Relaxed structures from a DFT study of SiCl4 adsorbed on TiN(111), with a full layer of O in the places of the next N

They can include metastable forms and reference structures, such as a clean host or a free molecule. Learned potentials proposed many of the starting structures, and made any amorphous part.

A slab (Cl4N36O24SiTi48), relaxed in r2SCAN+rVV10 with the first 48 atoms held:
113
Lattice="10.3475 0 0 -5.1737 8.9612 0 0 0 30" pbc="T T F"
O 1.725 0 5
O 6.898 0 5
O -0.862 1.494 5
O 4.311 1.494 5
O 1.725 2.987 5
O 6.898 2.987 5
O -0.862 4.481 5
O 4.311 4.481 5
O -3.449 5.974 5
O 1.725 5.974 5
O -0.862 7.468 5
O 4.311 7.468 5
Ti 3.449 0 5.95
Ti 8.623 0 5.95
Ti 0.862 1.494 5.95
Ti 6.036 1.494 5.95
Ti -1.725 2.987 5.95
Ti 3.449 2.987 5.95
Ti 0.862 4.481 5.95
Ti 6.036 4.481 5.95
Ti -1.725 5.974 5.95
Ti 3.449 5.974 5.95
Ti -4.311 7.468 5.95
Ti 0.862 7.468 5.95
N 0 0 7.17
N 5.174 0 7.17
N 2.587 1.494 7.17
N 7.761 1.494 7.17
N 0 2.987 7.17
N 5.174 2.987 7.17
N -2.587 4.481 7.17
N 2.587 4.481 7.17
N 0 5.974 7.17
N 5.174 5.974 7.17
N -2.587 7.468 7.17
N 2.587 7.468 7.17
Ti 1.725 0 8.389
Ti 6.898 0 8.389
Ti -0.862 1.494 8.389
Ti 4.311 1.494 8.389
Ti 1.725 2.987 8.389
Ti 6.898 2.987 8.389
Ti -0.862 4.481 8.389
Ti 4.311 4.481 8.389
Ti -3.449 5.974 8.389
Ti 1.725 5.974 8.389
Ti -0.862 7.468 8.389
Ti 4.311 7.468 8.389
N 3.45 0.002 9.609
N 8.623 0.002 9.609
N 0.863 1.495 9.609
N 6.037 1.495 9.609
N -1.724 2.989 9.609
N 3.45 2.989 9.609
N 0.863 4.482 9.609
N 6.037 4.482 9.609
N -1.724 5.975 9.609
N 3.45 5.976 9.609
N -4.311 7.469 9.609
N 0.863 7.469 9.609
Ti 0.001 0.003 10.819
Ti 5.176 0.003 10.819
Ti 2.588 1.496 10.819
Ti 7.762 1.496 10.819
Ti 0.001 2.99 10.82
Ti 5.175 2.99 10.819
Ti -2.586 4.484 10.819
Ti 2.588 4.483 10.819
Ti 0.002 5.976 10.82
Ti 5.175 5.976 10.819
Ti -2.585 7.47 10.818
Ti 2.589 7.47 10.82
N 1.726 0.003 12.058
N 6.9 0.003 12.059
N -0.861 1.496 12.058
N 4.313 1.496 12.058
N 1.726 2.989 12.058
N 6.899 2.99 12.058
N -0.861 4.483 12.058
N 4.313 4.483 12.058
N -3.448 5.976 12.058
N 1.726 5.976 12.059
N -0.86 7.47 12.057
N 4.313 7.47 12.058
Ti 3.457 0.012 13.301
Ti 8.629 0.014 13.302
Ti 0.87 1.506 13.305
Ti 6.042 1.505 13.301
Ti -1.717 3 13.3
Ti 3.457 2.998 13.301
Ti 0.868 4.493 13.302
Ti 6.044 4.492 13.305
Ti -1.717 5.986 13.3
Ti 3.455 5.985 13.303
Ti -4.304 7.479 13.3
Ti 0.869 7.48 13.303
O 0.002 0.001 14.224
O 5.174 0.001 14.229
O 2.587 1.494 14.229
O 7.76 1.498 14.227
O 0 2.987 14.229
O 5.174 2.989 14.229
O -2.587 4.483 14.229
O 2.586 4.479 14.227
O 0.001 5.976 14.229
O 5.175 5.976 14.224
O -2.582 7.469 14.225
O 2.588 7.469 14.226
Cl -4.098 7.468 17.142
Cl 8.56 0.158 17.167
Cl 3.387 5.814 17.166
Si 4.347 7.467 17.831
Cl 4.358 7.466 19.852

A slab (Cl4N36O24SiTi48), relaxed in r2SCAN+rVV10 with the first 48 atoms held:
113
Lattice="10.3475 0 0 -5.1737 8.9612 0 0 0 30" pbc="T T F"
O 1.725 0 5
O 6.898 0 5
O -0.862 1.494 5
O 4.311 1.494 5
O 1.725 2.987 5
O 6.898 2.987 5
O -0.862 4.481 5
O 4.311 4.481 5
O -3.449 5.974 5
O 1.725 5.974 5
O -0.862 7.468 5
O 4.311 7.468 5
Ti 3.449 0 5.95
Ti 8.623 0 5.95
Ti 0.862 1.494 5.95
Ti 6.036 1.494 5.95
Ti -1.725 2.987 5.95
Ti 3.449 2.987 5.95
Ti 0.862 4.481 5.95
Ti 6.036 4.481 5.95
Ti -1.725 5.974 5.95
Ti 3.449 5.974 5.95
Ti -4.311 7.468 5.95
Ti 0.862 7.468 5.95
N 0 0 7.17
N 5.174 0 7.17
N 2.587 1.494 7.17
N 7.761 1.494 7.17
N 0 2.987 7.17
N 5.174 2.987 7.17
N -2.587 4.481 7.17
N 2.587 4.481 7.17
N 0 5.974 7.17
N 5.174 5.974 7.17
N -2.587 7.468 7.17
N 2.587 7.468 7.17
Ti 1.725 0 8.389
Ti 6.898 0 8.389
Ti -0.862 1.494 8.389
Ti 4.311 1.494 8.389
Ti 1.725 2.987 8.389
Ti 6.898 2.987 8.389
Ti -0.862 4.481 8.389
Ti 4.311 4.481 8.389
Ti -3.449 5.974 8.389
Ti 1.725 5.974 8.389
Ti -0.862 7.468 8.389
Ti 4.311 7.468 8.389
N 3.45 0.001 9.609
N 8.623 0.001 9.609
N 0.863 1.495 9.609
N 6.037 1.495 9.61
N -1.724 2.988 9.609
N 3.45 2.989 9.609
N 0.863 4.482 9.609
N 6.037 4.482 9.609
N -1.724 5.975 9.61
N 3.45 5.976 9.61
N -4.311 7.469 9.609
N 0.863 7.469 9.609
Ti 0.001 0.001 10.819
Ti 5.175 0.001 10.819
Ti 2.59 1.495 10.819
Ti 7.763 1.495 10.82
Ti 0.001 2.99 10.82
Ti 5.175 2.99 10.819
Ti -2.586 4.481 10.819
Ti 2.588 4.482 10.82
Ti 0.003 5.976 10.819
Ti 5.176 5.976 10.819
Ti -2.586 7.47 10.82
Ti 2.588 7.471 10.819
N 1.727 0 12.058
N 6.9 0.002 12.059
N -0.863 1.496 12.058
N 4.313 1.496 12.059
N 1.727 2.991 12.058
N 6.9 2.99 12.059
N -0.86 4.482 12.059
N 4.313 4.482 12.059
N -3.448 5.975 12.059
N 1.726 5.976 12.059
N -0.86 7.47 12.059
N 4.313 7.47 12.059
Ti 3.456 0.013 13.306
Ti 8.631 0.013 13.306
Ti 0.87 1.505 13.29
Ti 6.041 1.506 13.299
Ti -1.716 2.998 13.306
Ti 3.457 2.999 13.305
Ti 0.87 4.492 13.306
Ti 6.044 4.493 13.305
Ti -1.716 5.984 13.297
Ti 3.458 5.988 13.299
Ti -4.303 7.481 13.305
Ti 0.87 7.48 13.305
O 0.001 0 14.225
O 5.173 0 14.229
O 2.588 1.494 14.224
O 7.759 1.494 14.228
O 0.001 2.988 14.225
O 5.173 2.989 14.229
O -2.586 4.48 14.229
O 2.589 4.484 14.228
O 0.002 5.974 14.229
O 5.176 5.976 14.229
O -2.584 7.465 14.226
O 2.588 7.47 14.229
Cl 9.343 1.423 17.177
Cl 1.852 3.082 17.177
Cl -3.312 8.738 17.15
Si 0.906 1.421 17.841
Cl 0.917 1.403 19.862

A slab (Cl4N36O24SiTi48), relaxed in r2SCAN+rVV10 with the first 48 atoms held:
113
Lattice="10.3475 0 0 -5.1737 8.9612 0 0 0 30" pbc="T T F"
O 1.725 0 5
O 6.898 0 5
O -0.862 1.494 5
O 4.311 1.494 5
O 1.725 2.987 5
O 6.898 2.987 5
O -0.862 4.481 5
O 4.311 4.481 5
O -3.449 5.974 5
O 1.725 5.974 5
O -0.862 7.468 5
O 4.311 7.468 5
Ti 3.449 0 5.95
Ti 8.623 0 5.95
Ti 0.862 1.494 5.95
Ti 6.036 1.494 5.95
Ti -1.725 2.987 5.95
Ti 3.449 2.987 5.95
Ti 0.862 4.481 5.95
Ti 6.036 4.481 5.95
Ti -1.725 5.974 5.95
Ti 3.449 5.974 5.95
Ti -4.311 7.468 5.95
Ti 0.862 7.468 5.95
N 0 0 7.17
N 5.174 0 7.17
N 2.587 1.494 7.17
N 7.761 1.494 7.17
N 0 2.987 7.17
N 5.174 2.987 7.17
N -2.587 4.481 7.17
N 2.587 4.481 7.17
N 0 5.974 7.17
N 5.174 5.974 7.17
N -2.587 7.468 7.17
N 2.587 7.468 7.17
Ti 1.725 0 8.389
Ti 6.898 0 8.389
Ti -0.862 1.494 8.389
Ti 4.311 1.494 8.389
Ti 1.725 2.987 8.389
Ti 6.898 2.987 8.389
Ti -0.862 4.481 8.389
Ti 4.311 4.481 8.389
Ti -3.449 5.974 8.389
Ti 1.725 5.974 8.389
Ti -0.862 7.468 8.389
Ti 4.311 7.468 8.389
N 3.45 0.002 9.609
N 8.623 0.001 9.609
N 0.863 1.495 9.609
N 6.037 1.495 9.609
N -1.724 2.989 9.609
N 3.45 2.989 9.609
N 0.863 4.482 9.609
N 6.037 4.482 9.609
N -1.723 5.976 9.609
N 3.45 5.976 9.609
N -4.31 7.469 9.609
N 0.863 7.469 9.61
Ti 0.002 0.003 10.817
Ti 5.175 0.002 10.82
Ti 2.588 1.497 10.818
Ti 7.762 1.495 10.818
Ti 0.001 2.99 10.82
Ti 5.175 2.99 10.817
Ti -2.585 4.483 10.82
Ti 2.588 4.484 10.82
Ti 0.001 5.977 10.822
Ti 5.176 5.977 10.818
Ti -2.585 7.47 10.82
Ti 2.588 7.47 10.82
N 1.726 0.003 12.058
N 6.9 0.002 12.058
N -0.861 1.495 12.057
N 4.312 1.496 12.057
N 1.726 2.989 12.058
N 6.899 2.989 12.057
N -0.861 4.483 12.06
N 4.313 4.483 12.057
N -3.448 5.976 12.058
N 1.726 5.976 12.06
N -0.861 7.47 12.06
N 4.313 7.47 12.058
Ti 3.457 0.01 13.303
Ti 8.63 0.013 13.301
Ti 0.87 1.504 13.301
Ti 6.044 1.506 13.301
Ti -1.717 3.001 13.303
Ti 3.456 2.997 13.301
Ti 0.869 4.492 13.302
Ti 6.041 4.493 13.301
Ti -1.718 5.986 13.302
Ti 3.453 5.986 13.304
Ti -4.306 7.479 13.302
Ti 0.869 7.479 13.302
O 0.001 0.001 14.227
O 5.173 0.006 14.225
O 2.587 1.496 14.229
O 7.761 1.494 14.229
O -0.001 2.984 14.226
O 5.174 2.988 14.227
O 2.592 4.481 14.225
O 7.758 4.478 14.225
O 0 5.975 14.23
O 5.175 5.975 14.229
O -2.589 7.472 14.226
O 2.591 7.47 14.226
Cl 0.962 4.319 17.182
Cl -1.937 5.91 17.183
Cl 0.892 7.624 17.181
Si -0.027 5.952 17.85
Cl -0.026 5.951 19.872

A slab (Cl4N36O24SiTi48), relaxed in r2SCAN+rVV10 with the first 48 atoms held:
113
Lattice="10.3475 0 0 -5.1737 8.9612 0 0 0 30" pbc="T T F"
O 1.725 0 5
O 6.898 0 5
O -0.862 1.494 5
O 4.311 1.494 5
O 1.725 2.987 5
O 6.898 2.987 5
O -0.862 4.481 5
O 4.311 4.481 5
O -3.449 5.974 5
O 1.725 5.974 5
O -0.862 7.468 5
O 4.311 7.468 5
Ti 3.449 0 5.95
Ti 8.623 0 5.95
Ti 0.862 1.494 5.95
Ti 6.036 1.494 5.95
Ti -1.725 2.987 5.95
Ti 3.449 2.987 5.95
Ti 0.862 4.481 5.95
Ti 6.036 4.481 5.95
Ti -1.725 5.974 5.95
Ti 3.449 5.974 5.95
Ti -4.311 7.468 5.95
Ti 0.862 7.468 5.95
N 0 0 7.17
N 5.174 0 7.17
N 2.587 1.494 7.17
N 7.761 1.494 7.17
N 0 2.987 7.17
N 5.174 2.987 7.17
N -2.587 4.481 7.17
N 2.587 4.481 7.17
N 0 5.974 7.17
N 5.174 5.974 7.17
N -2.587 7.468 7.17
N 2.587 7.468 7.17
Ti 1.725 0 8.389
Ti 6.898 0 8.389
Ti -0.862 1.494 8.389
Ti 4.311 1.494 8.389
Ti 1.725 2.987 8.389
Ti 6.898 2.987 8.389
Ti -0.862 4.481 8.389
Ti 4.311 4.481 8.389
Ti -3.449 5.974 8.389
Ti 1.725 5.974 8.389
Ti -0.862 7.468 8.389
Ti 4.311 7.468 8.389
N 3.45 0.001 9.609
N 8.623 0.001 9.609
N 0.863 1.495 9.609
N 6.037 1.495 9.609
N -1.724 2.989 9.609
N 3.45 2.989 9.609
N 0.863 4.482 9.609
N 6.037 4.482 9.609
N -1.723 5.976 9.609
N 3.45 5.976 9.609
N -4.31 7.469 9.609
N 0.863 7.469 9.609
Ti 0.002 0.003 10.818
Ti 5.175 0.003 10.82
Ti 2.588 1.496 10.818
Ti 7.762 1.496 10.818
Ti 0.001 2.99 10.819
Ti 5.175 2.99 10.819
Ti -2.585 4.483 10.819
Ti 2.588 4.483 10.82
Ti 0.001 5.977 10.822
Ti 5.175 5.977 10.818
Ti -2.585 7.47 10.819
Ti 2.588 7.47 10.819
N 1.725 0.002 12.057
N 6.9 0.003 12.059
N -0.861 1.495 12.057
N 4.313 1.496 12.058
N 1.726 2.989 12.058
N 6.899 2.989 12.058
N -0.861 4.483 12.059
N 4.313 4.482 12.058
N -3.449 5.976 12.058
N 1.726 5.976 12.059
N -0.861 7.47 12.059
N 4.313 7.47 12.057
Ti 3.458 0.01 13.299
Ti 8.629 0.013 13.303
Ti 0.871 1.505 13.303
Ti 6.044 1.506 13.304
Ti -1.717 3.001 13.299
Ti 3.456 2.997 13.303
Ti 0.869 4.492 13.303
Ti 6.042 4.494 13.303
Ti -1.718 5.986 13.303
Ti 3.453 5.985 13.299
Ti -4.306 7.478 13.303
Ti 0.869 7.479 13.303
O 0.001 0.001 14.228
O 5.176 0.004 14.227
O 2.588 1.493 14.229
O 7.763 1.496 14.229
O 0.002 2.985 14.225
O 5.175 2.988 14.228
O 2.589 4.48 14.226
O 7.759 4.481 14.226
O 0.001 5.975 14.231
O 5.173 5.976 14.229
O -2.59 7.47 14.225
O 2.59 7.472 14.225
Cl -0.879 4.266 17.186
Cl 1.907 6.045 17.186
Cl -1.026 7.569 17.19
Si 0.001 5.959 17.857
Cl 0.004 5.955 19.878

A slab (Cl4N36O24SiTi48), relaxed in r2SCAN+rVV10 with the first 48 atoms held:
113
Lattice="10.3475 0 0 -5.1737 8.9612 0 0 0 30" pbc="T T F"
O 1.725 0 5
O 6.898 0 5
O -0.862 1.494 5
O 4.311 1.494 5
O 1.725 2.987 5
O 6.898 2.987 5
O -0.862 4.481 5
O 4.311 4.481 5
O -3.449 5.974 5
O 1.725 5.974 5
O -0.862 7.468 5
O 4.311 7.468 5
Ti 3.449 0 5.95
Ti 8.623 0 5.95
Ti 0.862 1.494 5.95
Ti 6.036 1.494 5.95
Ti -1.725 2.987 5.95
Ti 3.449 2.987 5.95
Ti 0.862 4.481 5.95
Ti 6.036 4.481 5.95
Ti -1.725 5.974 5.95
Ti 3.449 5.974 5.95
Ti -4.311 7.468 5.95
Ti 0.862 7.468 5.95
N 0 0 7.17
N 5.174 0 7.17
N 2.587 1.494 7.17
N 7.761 1.494 7.17
N 0 2.987 7.17
N 5.174 2.987 7.17
N -2.587 4.481 7.17
N 2.587 4.481 7.17
N 0 5.974 7.17
N 5.174 5.974 7.17
N -2.587 7.468 7.17
N 2.587 7.468 7.17
Ti 1.725 0 8.389
Ti 6.898 0 8.389
Ti -0.862 1.494 8.389
Ti 4.311 1.494 8.389
Ti 1.725 2.987 8.389
Ti 6.898 2.987 8.389
Ti -0.862 4.481 8.389
Ti 4.311 4.481 8.389
Ti -3.449 5.974 8.389
Ti 1.725 5.974 8.389
Ti -0.862 7.468 8.389
Ti 4.311 7.468 8.389
N 3.45 0.002 9.609
N 8.624 0.002 9.609
N 0.863 1.495 9.61
N 6.037 1.495 9.609
N -1.724 2.989 9.609
N 3.45 2.988 9.609
N 0.863 4.482 9.609
N 6.037 4.482 9.609
N -1.724 5.976 9.609
N 3.45 5.976 9.609
N -4.311 7.469 9.609
N 0.863 7.469 9.609
Ti 0.001 0.003 10.822
Ti 5.176 0.003 10.818
Ti 2.588 1.496 10.82
Ti 7.763 1.496 10.82
Ti 0.001 2.99 10.82
Ti 5.175 2.99 10.817
Ti -2.586 4.484 10.818
Ti 2.588 4.482 10.818
Ti 0.001 5.977 10.817
Ti 5.175 5.977 10.82
Ti -2.586 7.471 10.82
Ti 2.589 7.47 10.82
N 1.726 0.002 12.06
N 6.9 0.003 12.058
N -0.861 1.496 12.06
N 4.313 1.496 12.058
N 1.726 2.99 12.058
N 6.899 2.99 12.058
N -0.861 4.483 12.057
N 4.312 4.483 12.058
N -3.448 5.976 12.058
N 1.726 5.976 12.057
N -0.86 7.47 12.057
N 4.313 7.47 12.06
Ti 3.454 0.012 13.303
Ti 8.63 0.012 13.302
Ti 0.869 1.505 13.302
Ti 6.042 1.505 13.301
Ti -1.717 2.997 13.303
Ti 3.456 3 13.302
Ti 0.87 4.493 13.301
Ti 6.044 4.492 13.302
Ti -1.717 5.985 13.301
Ti 3.457 5.988 13.304
Ti -4.304 7.48 13.302
Ti 0.868 7.48 13.301
O 0.001 0.002 14.231
O 5.175 0.001 14.229
O 2.592 1.496 14.226
O 7.759 1.498 14.226
O 0 2.993 14.225
O 5.174 2.989 14.227
O -2.586 4.483 14.229
O 2.587 4.481 14.229
O 0.001 5.976 14.227
O 5.173 5.972 14.226
O -2.582 7.468 14.225
O 2.584 7.466 14.225
Cl 0.902 1.689 17.184
Cl -4.163 7.346 17.183
Cl 3.268 8.904 17.184
Si 0.003 0.005 17.852
Cl 0.003 0.004 19.874

A slab (Cl4N36O24SiTi48), relaxed in rev-vdW-DF2 with the first 48 atoms held:
113
Lattice="10.362 0 0 -5.181 8.9737 0 0 0 30.042" pbc="T T F"
O 1.727 0 5.007
O 6.908 0 5.007
O -0.863 1.496 5.007
O 4.317 1.496 5.007
O 1.727 2.991 5.007
O 6.908 2.991 5.007
O -0.863 4.487 5.007
O 4.317 4.487 5.007
O -3.454 5.982 5.007
O 1.727 5.982 5.007
O -0.863 7.479 5.007
O 4.317 7.479 5.007
Ti 3.454 0 5.958
Ti 8.635 0 5.958
Ti 0.863 1.496 5.958
Ti 6.045 1.496 5.958
Ti -1.727 2.991 5.958
Ti 3.454 2.991 5.958
Ti 0.863 4.487 5.958
Ti 6.045 4.487 5.958
Ti -1.727 5.982 5.958
Ti 3.454 5.982 5.958
Ti -4.317 7.479 5.958
Ti 0.863 7.479 5.958
N 0 0 7.18
N 5.181 0 7.18
N 2.591 1.496 7.18
N 7.772 1.496 7.18
N 0 2.991 7.18
N 5.181 2.991 7.18
N -2.591 4.487 7.18
N 2.591 4.487 7.18
N 0 5.982 7.18
N 5.181 5.982 7.18
N -2.591 7.479 7.18
N 2.591 7.479 7.18
Ti 1.727 0 8.401
Ti 6.908 0 8.401
Ti -0.863 1.496 8.401
Ti 4.317 1.496 8.401
Ti 1.727 2.991 8.401
Ti 6.908 2.991 8.401
Ti -0.863 4.487 8.401
Ti 4.317 4.487 8.401
Ti -3.454 5.982 8.401
Ti 1.727 5.982 8.401
Ti -0.863 7.479 8.401
Ti 4.317 7.479 8.401
N 3.455 0.002 9.622
N 8.636 0.002 9.622
N 0.865 1.497 9.622
N 6.045 1.497 9.622
N -1.726 2.993 9.622
N 3.455 2.993 9.622
N 0.864 4.488 9.622
N 6.045 4.488 9.622
N -1.726 5.984 9.622
N 3.455 5.984 9.622
N -4.317 7.48 9.622
N 0.864 7.48 9.622
Ti 0.002 0.003 10.834
Ti 5.183 0.003 10.835
Ti 2.592 1.498 10.835
Ti 7.773 1.499 10.834
Ti 0.001 2.994 10.835
Ti 5.183 2.994 10.835
Ti -2.589 4.49 10.835
Ti 2.592 4.49 10.833
Ti 0.002 5.985 10.835
Ti 5.183 5.985 10.834
Ti -2.588 7.481 10.834
Ti 2.592 7.481 10.834
N 1.729 0.003 12.072
N 6.909 0.003 12.072
N -0.862 1.498 12.072
N 4.319 1.498 12.073
N 1.728 2.993 12.073
N 6.909 2.994 12.072
N -0.862 4.489 12.073
N 4.319 4.489 12.072
N -3.452 5.985 12.072
N 1.728 5.985 12.072
N -0.862 7.481 12.073
N 4.319 7.48 12.072
Ti 3.46 0.011 13.318
Ti 8.64 0.011 13.316
Ti 0.869 1.506 13.322
Ti 6.05 1.506 13.318
Ti -1.721 3.002 13.317
Ti 3.46 3.002 13.318
Ti 0.869 4.498 13.318
Ti 6.051 4.498 13.322
Ti -1.721 5.993 13.318
Ti 3.46 5.992 13.316
Ti -4.31 7.489 13.316
Ti 0.87 7.489 13.321
O 0.001 0.001 14.251
O 5.182 0.001 14.255
O 2.591 1.496 14.255
O 7.771 1.499 14.253
O 0.001 2.992 14.255
O 5.182 2.993 14.255
O -2.59 4.489 14.255
O 2.59 4.486 14.253
O 0.001 5.984 14.255
O 5.182 5.984 14.251
O -2.587 7.48 14.253
O 2.592 7.479 14.251
Cl 8.549 0.168 17.247
Cl 3.368 5.815 17.248
Cl -4.111 7.478 17.263
Si 4.326 7.479 17.93
Cl 4.313 7.48 19.964

A slab (Cl4N36O24SiTi48), relaxed in vdW-DF2 with the first 48 atoms held:
113
Lattice="10.6041 0 0 -5.3021 9.1834 0 0 0 30.744" pbc="T T F"
O 1.768 0 5.124
O 7.069 0 5.124
O -0.883 1.531 5.124
O 4.418 1.531 5.124
O 1.768 3.061 5.124
O 7.069 3.061 5.124
O -0.883 4.592 5.124
O 4.418 4.592 5.124
O -3.535 6.122 5.124
O 1.768 6.122 5.124
O -0.883 7.653 5.124
O 4.418 7.653 5.124
Ti 3.534 0 6.098
Ti 8.837 0 6.098
Ti 0.883 1.531 6.098
Ti 6.186 1.531 6.098
Ti -1.768 3.061 6.098
Ti 3.534 3.061 6.098
Ti 0.883 4.592 6.098
Ti 6.186 4.592 6.098
Ti -1.768 6.122 6.098
Ti 3.534 6.122 6.098
Ti -4.418 7.653 6.098
Ti 0.883 7.653 6.098
N 0 0 7.348
N 5.302 0 7.348
N 2.651 1.531 7.348
N 7.953 1.531 7.348
N 0 3.061 7.348
N 5.302 3.061 7.348
N -2.651 4.592 7.348
N 2.651 4.592 7.348
N 0 6.122 7.348
N 5.302 6.122 7.348
N -2.651 7.653 7.348
N 2.651 7.653 7.348
Ti 1.768 0 8.597
Ti 7.069 0 8.597
Ti -0.883 1.531 8.597
Ti 4.418 1.531 8.597
Ti 1.768 3.061 8.597
Ti 7.069 3.061 8.597
Ti -0.883 4.592 8.597
Ti 4.418 4.592 8.597
Ti -3.535 6.122 8.597
Ti 1.768 6.122 8.597
Ti -0.883 7.653 8.597
Ti 4.418 7.653 8.597
N 3.536 0.001 9.847
N 8.837 0.001 9.846
N 0.884 1.532 9.846
N 6.186 1.532 9.847
N -1.767 3.062 9.847
N 3.535 3.062 9.847
N 0.884 4.593 9.847
N 6.186 4.593 9.846
N -1.766 6.123 9.847
N 3.535 6.123 9.847
N -4.418 7.654 9.847
N 0.884 7.654 9.847
Ti 0.001 0.002 11.085
Ti 5.303 0.002 11.086
Ti 2.652 1.531 11.086
Ti 7.954 1.532 11.084
Ti 0.001 3.063 11.086
Ti 5.303 3.063 11.086
Ti -2.65 4.594 11.086
Ti 2.651 4.593 11.084
Ti 0.001 6.123 11.086
Ti 5.303 6.123 11.085
Ti -2.649 7.654 11.084
Ti 2.652 7.654 11.085
N 1.77 0.003 12.35
N -0.882 1.533 12.35
N 4.42 4.594 12.35
N -3.533 6.124 12.35
N 4.42 7.655 12.348
N 7.071 0.003 12.35
N 4.42 1.533 12.351
N 1.768 3.063 12.35
N 7.071 3.064 12.35
N -0.882 4.594 12.351
N 1.769 6.124 12.35
N -0.881 7.655 12.35
Ti 3.544 0.015 13.638
Ti 8.845 0.016 13.634
Ti 0.892 1.545 13.641
Ti 6.195 1.546 13.637
Ti -1.758 3.076 13.636
Ti 3.544 3.076 13.636
Ti 0.892 4.607 13.637
Ti 6.195 4.607 13.641
Ti -1.758 6.137 13.636
Ti 3.543 6.136 13.633
Ti -4.408 7.668 13.632
Ti 0.894 7.668 13.64
O 0.002 0.002 14.557
O 5.304 0.003 14.563
O 2.652 1.532 14.563
O 7.954 1.536 14.561
O 0.002 3.063 14.563
O 5.304 3.065 14.563
O -2.65 4.595 14.563
O 2.652 4.592 14.56
O 0.003 6.125 14.563
O 5.304 6.125 14.557
O -2.646 7.656 14.56
O 2.654 7.655 14.557
Cl 8.78 0.143 17.603
Cl 3.482 5.963 17.603
Cl -4.21 7.648 17.607
Si 4.451 7.646 18.288
Cl 4.448 7.646 20.345
